Relaxed surfaces of KSrDyWO6 (F-43m)

Miller indices refer to the conventional cell with roughly a = 8.4 Å. A slab's termination, or an adsorbate's site, needn't be the most stable one. Unless it was free, the lattice is the bulk crystal's, which may come from another functional.

A (100) slab with OH added as an adsorbate (4 Dy, 1 H, 4 K, 25 O, 4 Sr and 4 W atoms, net moment 1 μB), relaxed in r2SCAN with the first 24 atoms held:
42
Lattice="8.2769 0 0 0 8.2769 0 0 0 23.8369" pbc="T T F"
K 0 0 6.718
O 6.081 1.773 6.668
O 2.196 6.504 6.668
Sr 4.138 0 7.155
W 6.205 2.092 8.431
W 2.072 6.185 8.431
O 6.163 0.023 8.568
O 8.086 1.918 8.601
O 4.249 1.975 8.619
O 6.131 3.927 8.565
O 2.146 4.35 8.565
O 4.028 6.302 8.619
O 0.191 6.359 8.601
O 2.114 8.253 8.568
Dy 2.024 2.146 8.787
Dy 6.252 6.131 8.787
O 6.208 2.069 10.517
O 2.069 6.208 10.517
Sr 0 0 10.668
K 4.138 0 10.668
K 0 4.138 10.668
Sr 4.138 4.138 10.668
O 2.069 2.069 10.819
O 6.208 6.208 10.819
O 0.119 2.155 12.609
O 6.217 4.205 12.572
Dy 2.086 6.249 12.572
O 1.967 0.187 12.743
Dy 6.14 1.958 12.726
O 3.922 2.208 12.686
O 4.306 6.049 12.74
O 8.15 6.066 12.748
O 6.292 8.033 12.697
O 2.007 4.075 12.768
W 2.045 2.028 12.898
W 6.192 6.187 12.897
Sr 8.173 4.022 14.325
O 1.899 2.306 14.66
O 6.296 5.855 14.652
K 4.211 3.999 14.794
O 6.378 2.47 14.949
H 6.536 1.709 15.513

A (100) slab (4 Dy, 4 K, 24 O, 4 Sr and 4 W atoms), relaxed in r2SCAN with the first 24 atoms held:
40
Lattice="8.2769 0 0 0 8.2769 0 0 0 23.8369" pbc="T T F"
K 0 0 6.718
O 6.081 1.773 6.668
O 2.196 6.504 6.668
Sr 4.138 0 7.155
W 6.205 2.092 8.431
W 2.072 6.185 8.431
O 6.163 0.023 8.568
O 8.086 1.918 8.601
O 4.249 1.975 8.619
O 6.131 3.927 8.565
O 2.146 4.35 8.565
O 4.028 6.302 8.619
O 0.191 6.359 8.601
O 2.114 8.253 8.568
Dy 2.024 2.146 8.787
Dy 6.252 6.131 8.787
O 6.208 2.069 10.517
O 2.069 6.208 10.517
Sr 0 0 10.668
K 4.138 0 10.668
K 0 4.138 10.668
Sr 4.138 4.138 10.668
O 2.069 2.069 10.819
O 6.208 6.208 10.819
Dy 2.113 6.284 12.55
Dy 6.164 1.992 12.55
O 0.112 2.157 12.719
O 3.949 2.226 12.734
O 4.329 6.052 12.734
O 8.165 6.117 12.718
O 2.001 0.212 12.774
O 2.02 4.114 12.771
O 6.257 4.162 12.772
O 6.279 8.065 12.773
W 2.068 2.047 12.907
W 6.209 6.23 12.907
Sr 0 4.138 14.181
K 4.139 4.136 14.621
O 1.945 2.364 14.671
O 6.333 5.913 14.671

A (100) slab (4 Dy, 4 K, 24 O, 4 Sr and 4 W atoms), relaxed in HSE06+D4 with the first 24 atoms held:
40
Lattice="8.2769 0 0 0 8.2769 0 0 0 23.8369" pbc="T T F"
K 0 0 6.718
O 6.081 1.773 6.668
O 2.196 6.504 6.668
Sr 4.138 0 7.155
W 6.205 2.092 8.431
W 2.072 6.185 8.431
O 6.163 0.023 8.568
O 8.086 1.918 8.601
O 4.249 1.975 8.619
O 6.131 3.927 8.565
O 2.146 4.35 8.565
O 4.028 6.302 8.619
O 0.191 6.359 8.601
O 2.114 8.253 8.568
Dy 2.024 2.146 8.787
Dy 6.252 6.131 8.787
O 6.208 2.069 10.517
O 2.069 6.208 10.517
Sr 0 0 10.668
K 4.138 0 10.668
K 0 4.138 10.668
Sr 4.138 4.138 10.668
O 2.069 2.069 10.819
O 6.208 6.208 10.819
Dy 6.162 1.993 12.54
Dy 2.114 6.284 12.54
O 0.113 2.162 12.701
O 3.942 2.22 12.722
O 4.335 6.057 12.722
O 8.164 6.115 12.701
O 1.994 0.216 12.758
O 2.023 4.115 12.751
O 6.254 4.162 12.751
O 6.282 8.061 12.758
W 2.067 2.045 12.884
W 6.21 6.232 12.884
Sr 0 4.138 14.141
O 1.94 2.363 14.637
K 4.138 4.138 14.602
O 6.337 5.914 14.637

A (100) slab (4 Dy, 4 K, 24 O, 4 Sr and 4 W atoms), relaxed in r2SCAN with the first 8 atoms held:
40
Lattice="8.2769 0 0 0 8.2769 0 0 0 23.8369" pbc="T T F"
O 6.208 2.069 10.519
O 2.069 6.208 10.519
Sr 0 0 10.67
K 4.138 0 10.67
K 0 4.138 10.67
Sr 4.138 4.138 10.67
O 2.069 2.069 10.821
O 6.208 6.208 10.821
K 0.001 0.003 6.719
O 6.078 1.764 6.671
O 2.2 6.513 6.671
Sr 4.14 8.274 7.16
W 6.206 2.091 8.433
W 2.07 6.186 8.434
O 6.173 0.025 8.578
O 8.089 1.932 8.597
O 4.249 1.979 8.619
O 6.135 3.928 8.564
O 2.139 4.349 8.565
O 0.188 6.349 8.597
O 4.028 6.295 8.619
O 2.108 8.252 8.577
Dy 2.026 2.146 8.788
Dy 6.251 6.131 8.788
Dy 6.165 1.995 12.551
Dy 2.111 6.283 12.551
O 0.108 2.156 12.715
O 3.946 2.214 12.743
O 4.329 6.065 12.741
O 8.168 6.121 12.716
O 2.001 0.211 12.776
O 2.027 4.115 12.761
O 6.249 4.162 12.759
O 6.277 8.066 12.778
W 2.066 2.046 12.904
W 6.209 6.231 12.904
Sr 8.275 4.138 14.179
K 4.138 4.139 14.617
O 1.933 2.378 14.666
O 6.341 5.898 14.665

A (100) slab with H added as an adsorbate (4 Dy, 1 H, 4 K, 24 O, 4 Sr and 4 W atoms, net moment 1 μB), relaxed in r2SCAN with the first 16 atoms held:
41
Lattice="8.2769 0 0 0 8.2769 0 0 0 23.8369" pbc="T T F"
K 0.001 0.003 6.719
O 6.078 1.764 6.671
O 2.2 6.513 6.671
Sr 4.14 8.274 7.16
W 6.206 2.091 8.433
W 2.07 6.186 8.434
O 6.173 0.025 8.578
O 8.089 1.932 8.597
O 4.249 1.979 8.619
O 6.135 3.928 8.564
O 2.139 4.349 8.565
O 0.188 6.349 8.597
O 4.028 6.295 8.619
O 2.108 8.252 8.577
Dy 2.026 2.146 8.788
Dy 6.251 6.131 8.788
O 6.225 1.924 10.484
O 2.124 6.277 10.49
Sr 8.212 8.27 10.595
K 4.126 0.015 10.697
K 8.248 4.176 10.662
Sr 4.096 4.331 10.743
O 2.006 2.292 10.846
O 6.18 6.035 10.835
Dy 6.145 2.017 12.542
Dy 2.057 6.408 12.576
O 1.878 0.293 12.664
O 4.291 6.141 12.723
O 8.127 6.122 12.681
O 6.274 8.076 12.67
W 2.027 2.195 12.789
O 3.91 2.255 12.801
O 6.173 4.186 12.793
O 0.073 2.285 12.851
O 2.018 4.204 12.935
W 6.181 6.238 12.892
Sr 8.24 4.23 14.283
K 4.1 4.226 14.691
O 6.312 5.969 14.665
O 1.93 2.39 14.873
H 1.85 1.537 15.309

A (100) slab with H added as an adsorbate (4 Dy, 1 H, 4 K, 24 O, 4 Sr and 4 W atoms, net moment 1 μB), relaxed in r2SCAN with the first 16 atoms held:
41
Lattice="8.2769 0 0 0 8.2769 0 0 0 23.8369" pbc="T T F"
K 0.001 0.003 6.719
O 6.078 1.764 6.671
O 2.2 6.513 6.671
Sr 4.14 8.274 7.16
W 6.206 2.091 8.433
W 2.07 6.186 8.434
O 6.173 0.025 8.578
O 8.089 1.932 8.597
O 4.249 1.979 8.619
O 6.135 3.928 8.564
O 2.139 4.349 8.565
O 0.188 6.349 8.597
O 4.028 6.295 8.619
O 2.108 8.252 8.577
Dy 2.026 2.146 8.788
Dy 6.251 6.131 8.788
Sr 0.04 0.063 10.512
O 6.278 1.866 10.45
O 2.115 6.345 10.455
K 8.257 4.191 10.619
Sr 4.084 4.311 10.749
K 4.135 8.258 10.675
O 1.736 2.155 10.862
O 6.204 6.031 10.855
Dy 6.046 1.961 12.487
O 3.962 2.387 12.55
Dy 2.085 6.365 12.528
O 2.072 0.241 12.714
O 6.386 4.088 12.742
O 1.928 4.194 12.691
O 4.305 5.968 12.723
O 8.15 6.232 12.758
O 6.123 8.028 12.799
W 2.102 2.127 12.877
W 6.202 6.194 12.895
O 8.205 1.766 13.169
H 0.004 0.891 13.579
Sr 0.008 4.162 14.212
O 2.012 2.498 14.64
K 4.141 4.157 14.632
O 6.305 5.824 14.658

A (100) slab with H added as an adsorbate (4 Dy, 1 H, 4 K, 24 O, 4 Sr and 4 W atoms, net moment 1 μB), relaxed in r2SCAN with the first 16 atoms held:
41
Lattice="8.2769 0 0 0 8.2769 0 0 0 23.8369" pbc="T T F"
K 0.001 0.003 6.719
O 6.078 1.764 6.671
O 2.2 6.513 6.671
Sr 4.14 8.274 7.16
W 6.206 2.091 8.433
W 2.07 6.186 8.434
O 6.173 0.025 8.578
O 8.089 1.932 8.597
O 4.249 1.979 8.619
O 6.135 3.928 8.564
O 2.139 4.349 8.565
O 0.188 6.349 8.597
O 4.028 6.295 8.619
O 2.108 8.252 8.577
Dy 2.026 2.146 8.788
Dy 6.251 6.131 8.788
O 2.062 6.465 10.444
Sr 0.047 0.025 10.495
O 6.192 1.965 10.468
K 4.17 0.001 10.663
K 0.007 4.094 10.659
Sr 4.344 4.041 10.808
O 6.231 5.907 10.841
O 1.906 1.969 10.883
Dy 6.195 1.887 12.549
Dy 2.16 6.269 12.476
O 2.249 4.135 12.576
O 6.486 7.983 12.598
O 4.008 2.05 12.68
O 8.247 5.99 12.725
O 6.178 4.101 12.796
O 4.366 6.2 12.763
O 0.056 2.173 12.859
W 2.078 2.186 12.902
W 6.263 6.16 12.868
O 1.699 0.133 13.096
H 0.77 0.144 13.386
Sr 8.266 4.13 14.231
K 4.195 4.16 14.622
O 6.393 5.891 14.646
O 1.998 2.581 14.661

A (100) slab with H added as an adsorbate (4 Dy, 1 H, 4 K, 24 O, 4 Sr and 4 W atoms, net moment 1 μB), relaxed in r2SCAN with the first 16 atoms held:
41
Lattice="8.2769 0 0 0 8.2769 0 0 0 23.8369" pbc="T T F"
K 0.001 0.003 6.719
O 6.078 1.764 6.671
O 2.2 6.513 6.671
Sr 4.14 8.274 7.16
W 6.206 2.091 8.433
W 2.07 6.186 8.434
O 6.173 0.025 8.578
O 8.089 1.932 8.597
O 4.249 1.979 8.619
O 6.135 3.928 8.564
O 2.139 4.349 8.565
O 0.188 6.349 8.597
O 4.028 6.295 8.619
O 2.108 8.252 8.577
Dy 2.026 2.146 8.788
Dy 6.251 6.131 8.788
O 6.201 1.891 10.476
O 2.097 6.3 10.495
K 8.246 4.203 10.604
Sr 8.124 8.194 10.559
K 4.102 0.027 10.659
Sr 4.043 4.329 10.684
O 6.256 6.148 10.821
O 2.259 2.312 10.858
Dy 6.171 2.031 12.545
O 1.764 0.324 12.598
O 0.057 2.465 12.64
O 5.933 4.199 12.628
Dy 2.034 6.357 12.594
O 2.343 4.093 12.697
O 8.143 5.917 12.733
O 4.289 6.353 12.735
O 6.456 8.062 12.703
W 1.864 2.188 12.838
W 6.171 6.22 12.881
O 4 1.743 13.109
H 3.955 0.886 13.559
Sr 8.206 4.246 14.52
O 1.835 2.423 14.613
O 6.279 5.886 14.639
K 4.088 4.156 14.783

A (100) slab with H added as an adsorbate (4 Dy, 1 H, 4 K, 24 O, 4 Sr and 4 W atoms, net moment 1 μB), relaxed in r2SCAN with the first 16 atoms held:
41
Lattice="8.2769 0 0 0 8.2769 0 0 0 23.8369" pbc="T T F"
K 0.001 0.003 6.719
O 6.078 1.764 6.671
O 2.2 6.513 6.671
Sr 4.14 8.274 7.16
W 6.206 2.091 8.433
W 2.07 6.186 8.434
O 6.173 0.025 8.578
O 8.089 1.932 8.597
O 4.249 1.979 8.619
O 6.135 3.928 8.564
O 2.139 4.349 8.565
O 0.188 6.349 8.597
O 4.028 6.295 8.619
O 2.108 8.252 8.577
Dy 2.026 2.146 8.788
Dy 6.251 6.131 8.788
O 6.206 1.921 10.482
O 2.135 6.252 10.482
Sr 8.193 0.003 10.632
K 4.11 0.025 10.692
K 8.241 4.18 10.654
Sr 4.059 4.338 10.704
O 2.07 2.355 10.843
O 6.171 6.043 10.842
Dy 6.124 2.021 12.539
O 1.818 0.29 12.563
Dy 2.046 6.42 12.555
O 8.119 6.118 12.684
O 4.277 6.166 12.744
O 6.278 8.08 12.685
W 2.016 2.203 12.788
O 0.056 2.293 12.816
O 6.143 4.183 12.794
O 3.889 2.201 12.897
W 6.167 6.243 12.892
O 2.019 4.227 12.975
Sr 8.221 4.222 14.264
K 4.09 4.213 14.671
O 6.31 5.963 14.666
O 1.847 2.417 14.893
H 1.754 1.566 15.331

A (100) slab (4 Dy, 4 K, 24 O, 4 Sr and 4 W atoms), relaxed in r2SCAN with the first 16 atoms held:
40
Lattice="8.2769 0 0 0 8.2769 0 0 0 23.8369" pbc="T T F"
K 0.001 0.003 6.719
O 6.078 1.764 6.671
O 2.2 6.513 6.671
Sr 4.14 8.274 7.16
W 6.206 2.091 8.433
W 2.07 6.186 8.434
O 6.173 0.025 8.578
O 8.089 1.932 8.597
O 4.249 1.979 8.619
O 6.135 3.928 8.564
O 2.139 4.349 8.565
O 0.188 6.349 8.597
O 4.028 6.295 8.619
O 2.108 8.252 8.577
Dy 2.026 2.146 8.788
Dy 6.251 6.131 8.788
O 6.2 1.909 10.465
O 2.083 6.356 10.466
K 0 4.144 10.649
Sr 8.247 8.264 10.551
K 4.134 0.01 10.681
O 2.059 2.295 10.848
Sr 4.114 4.151 10.769
O 6.254 6.038 10.848
Dy 6.184 1.965 12.521
Dy 2.096 6.34 12.524
O 2.013 0.267 12.707
O 0.11 2.189 12.718
O 3.963 2.228 12.73
O 4.322 6.076 12.717
O 8.178 6.12 12.728
O 6.274 8.038 12.721
O 6.237 4.13 12.769
O 2.05 4.178 12.786
W 2.071 2.098 12.884
W 6.21 6.204 12.886
Sr 0.004 4.151 14.19
K 4.142 4.147 14.627
O 1.944 2.412 14.651
O 6.334 5.882 14.652

A (100) slab (6 Dy, 6 K, 36 O, 6 Sr and 6 W atoms), relaxed in r2SCAN+rVV10 with the first 28 atoms held:
60
Lattice="8.253 0 0 0 8.253 0 0 0 27.9395" pbc="T T F"
O 6.19 2.063 11.758
O 2.063 6.19 11.758
Sr 0 0 11.906
K 4.126 0 11.906
K 0 4.126 11.906
Sr 4.126 4.126 11.906
O 2.063 2.063 12.055
O 6.19 6.19 12.055
O 2.063 0.148 13.97
O 0.148 2.063 13.97
W 2.063 2.063 13.97
O 3.978 2.063 13.97
Dy 6.19 2.063 13.97
O 2.063 3.978 13.97
O 6.19 4.275 13.97
Dy 2.063 6.19 13.97
O 4.275 6.19 13.97
W 6.19 6.19 13.97
O 8.105 6.19 13.97
O 6.19 8.105 13.97
O 2.063 2.063 15.885
O 6.19 6.19 15.885
K 0 0 16.033
Sr 4.126 0 16.033
Sr 0 4.126 16.033
K 4.126 4.126 16.033
O 6.19 2.063 16.181
O 2.063 6.19 16.181
K 0 0 8
O 6.035 1.713 7.996
O 2.218 6.54 7.996
Sr 4.126 0 8.445
W 6.188 2.085 9.768
O 6.089 3.93 9.849
O 2.164 4.323 9.849
W 2.065 6.168 9.768
O 6.17 0.013 9.893
O 8.082 1.944 9.854
O 4.211 1.973 9.908
O 0.171 6.309 9.854
O 4.042 6.28 9.908
O 2.082 8.24 9.893
Dy 2.019 2.147 9.977
Dy 6.234 6.106 9.977
Dy 2.019 1.979 17.963
O 4.211 2.153 18.032
O 2.082 4.139 18.046
O 6.17 4.114 18.046
O 4.042 6.1 18.032
Dy 6.234 6.274 17.963
O 6.089 0.196 18.09
O 8.082 2.182 18.085
O 0.171 6.071 18.085
O 2.164 8.057 18.09
W 6.188 2.042 18.171
W 2.065 6.211 18.171
Sr 4.126 4.126 19.494
O 6.035 2.413 19.943
K 0 4.126 19.94
O 2.218 5.84 19.943

A (110) slab (4 Dy, 4 K, 24 O, 4 Sr and 4 W atoms), relaxed in r2SCAN+rVV10 with the first 16 atoms held:
40
Lattice="5.8357 0 0 0 8.253 0 0 0 27.022" pbc="T T F"
Sr 2.918 0 12.052
O 0 0.148 12.052
W 0 2.063 12.052
O 0 3.978 12.052
K 2.918 4.126 12.052
Dy 0 6.19 12.052
O 1.354 2.063 13.406
O 4.482 2.063 13.406
O 1.564 6.19 13.616
O 4.272 6.19 13.616
K 0 0 14.97
Dy 2.918 2.063 14.97
Sr 0 4.126 14.97
O 2.918 4.275 14.97
W 2.918 6.19 14.97
O 2.918 8.105 14.97
O 1.497 6.155 7.896
O 4.338 6.155 7.896
W 2.918 6.279 8.977
O 2.918 4.234 9.11
K 0 8.101 9.128
O 2.918 8.198 9.138
Sr 0 4.718 9.189
Dy 2.918 2.131 9.284
O 1.575 6.213 10.542
O 4.261 6.213 10.542
O 1.347 2.033 10.643
O 4.488 2.033 10.643
O 1.57 6.159 16.379
O 4.265 6.159 16.379
O 1.343 2.087 16.48
O 4.493 2.087 16.48
Dy 0 6.257 17.738
Sr 2.918 0.592 17.833
O 0 0.108 17.912
K 2.918 3.974 17.894
O 0 4.071 17.884
W 0 2.153 18.045
O 1.421 2.029 19.126
O 4.415 2.029 19.126

A (100) slab (10 Dy, 10 K, 60 O, 10 Sr and 10 W atoms), relaxed in r2SCAN+rVV10 with the first 28 atoms held:
100
Lattice="8.253 0 0 0 8.253 0 0 0 36.1924" pbc="T T F"
O 2.063 2.063 15.885
O 6.19 6.19 15.885
K 0 0 16.033
Sr 4.126 0 16.033
Sr 0 4.126 16.033
K 4.126 4.126 16.033
O 6.19 2.063 16.181
O 2.063 6.19 16.181
O 6.19 0.148 18.096
Dy 2.063 2.063 18.096
O 4.275 2.063 18.096
W 6.19 2.063 18.096
O 8.105 2.063 18.096
O 6.19 3.978 18.096
O 2.063 4.275 18.096
O 0.148 6.19 18.096
W 2.063 6.19 18.096
O 3.978 6.19 18.096
Dy 6.19 6.19 18.096
O 2.063 8.105 18.096
O 6.19 2.063 20.011
O 2.063 6.19 20.011
Sr 0 0 20.159
K 4.126 0 20.159
K 0 4.126 20.159
Sr 4.126 4.126 20.159
O 2.063 2.063 20.308
O 6.19 6.19 20.308
K 0 0 7.928
O 5.986 1.761 7.968
O 2.267 6.492 7.968
Sr 4.126 0 8.409
W 6.193 2.047 9.745
O 8.083 2.013 9.734
O 0.17 6.24 9.734
W 2.06 6.206 9.745
O 2.03 0.021 9.771
O 6.223 8.232 9.771
O 4.212 1.928 9.926
O 4.041 6.325 9.926
Dy 2.023 2.18 9.977
O 6.033 3.886 9.991
O 2.22 4.367 9.991
Dy 6.23 6.073 9.977
O 6.271 1.814 11.723
O 1.982 6.439 11.723
Sr 0 0 11.775
Sr 4.126 4.126 11.825
K 4.126 0 11.924
K 0 4.126 11.914
O 1.974 2.092 12.049
O 6.279 6.161 12.049
O 3.948 2.41 13.809
O 4.305 5.843 13.809
O 0.171 1.74 13.907
Dy 6.19 2.036 13.914
Dy 2.063 6.217 13.914
O 8.082 6.512 13.907
W 2.057 2.07 13.998
W 6.196 6.183 13.998
O 2.427 0.188 14.09
O 1.735 3.98 14.062
O 6.518 4.273 14.062
O 5.826 8.065 14.09
O 1.735 0.147 22.131
O 2.427 3.938 22.102
O 5.826 4.315 22.102
O 6.518 8.106 22.131
W 2.057 2.057 22.195
W 6.196 6.196 22.195
Dy 6.19 2.091 22.278
O 0.171 2.386 22.285
O 8.082 5.867 22.285
Dy 2.063 6.162 22.278
O 3.948 1.717 22.383
O 4.305 6.536 22.383
O 1.974 2.035 24.143
O 6.279 6.218 24.143
K 0 0 24.278
K 4.126 4.126 24.269
Sr 4.126 0 24.367
Sr 0 4.126 24.417
O 6.271 2.312 24.47
O 1.982 5.941 24.47
O 6.033 0.24 26.201
Dy 2.023 1.947 26.215
Dy 6.23 6.306 26.215
O 2.22 8.013 26.201
O 4.212 2.199 26.266
O 4.041 6.054 26.266
W 6.193 2.079 26.448
O 2.03 4.105 26.421
O 6.223 4.148 26.421
W 2.06 6.174 26.448
O 8.083 2.114 26.459
O 0.17 6.139 26.459
Sr 4.126 4.126 27.784
O 5.986 2.366 28.225
O 2.267 5.887 28.225
K 0 4.126 28.265
